Relaxed surfaces of AlLiAs2Rb2 (Ibam)

Miller indices refer to the conventional cell with roughly a = 6.3 Å, b = 15.6 Å, c = 6.2 Å. A slab's termination, or an adsorbate's site, needn't be the most stable one. Unless it was free, the lattice is the bulk crystal's, which may come from another functional.

A (010) slab (4 Al, 8 As, 4 Li and 8 Rb atoms), relaxed in r2SCAN+rVV10:
24
Lattice="6.2051 0 0 0 6.2493 0 0 0 28.9301" pbc="T T F"
Rb 3.103 1.668 7.65
Rb 0 4.581 7.65
As 0 1.416 9.102
As 3.103 4.833 9.102
Al 1.551 0 10.475
Al 4.654 0 10.475
Li 1.551 3.125 10.477
Li 4.654 3.125 10.477
As 3.103 1.403 11.859
As 0 4.847 11.859
Rb 0 1.705 13.274
Rb 3.103 4.544 13.274
Rb 3.103 1.42 15.656
Rb 0 4.83 15.656
As 0 1.722 17.071
As 3.103 4.527 17.071
Li 1.551 0 18.453
Li 4.654 0 18.453
Al 1.551 3.125 18.455
Al 4.654 3.125 18.455
As 3.103 1.709 19.828
As 0 4.541 19.828
Rb 0 1.457 21.28
Rb 3.103 4.793 21.28

A (010) slab (6 Al, 12 As, 6 Li and 12 Rb atoms), relaxed in r2SCAN+rVV10 with the first 12 atoms held:
36
Lattice="6.2051 0 0 0 6.2493 0 0 0 36.5682" pbc="T T F"
Rb 3.103 1.415 15.588
Rb 0 4.834 15.588
As 0 1.713 16.939
As 3.103 4.536 16.939
Li 1.551 0 18.284
Li 4.654 0 18.284
Al 1.551 3.125 18.284
Al 4.654 3.125 18.284
As 3.103 1.713 19.629
As 0 4.536 19.629
Rb 0 1.415 20.98
Rb 3.103 4.834 20.98
Rb 3.103 1.662 7.581
Rb 0 4.587 7.581
As 0 1.416 9.027
As 3.103 4.834 9.027
Al 1.551 0 10.401
Al 4.654 0 10.401
Li 1.551 3.125 10.399
Li 4.654 3.125 10.399
As 3.103 1.403 11.786
As 0 4.846 11.786
Rb 0 1.707 13.189
Rb 3.103 4.542 13.189
Rb 3.103 1.707 23.379
Rb 0 4.542 23.379
As 0 1.403 24.783
As 3.103 4.846 24.783
Al 1.551 0 26.167
Al 4.654 0 26.167
Li 1.551 3.125 26.169
Li 4.654 3.125 26.169
As 3.103 1.416 27.541
As 0 4.834 27.541
Rb 0 1.662 28.988
Rb 3.103 4.587 28.988
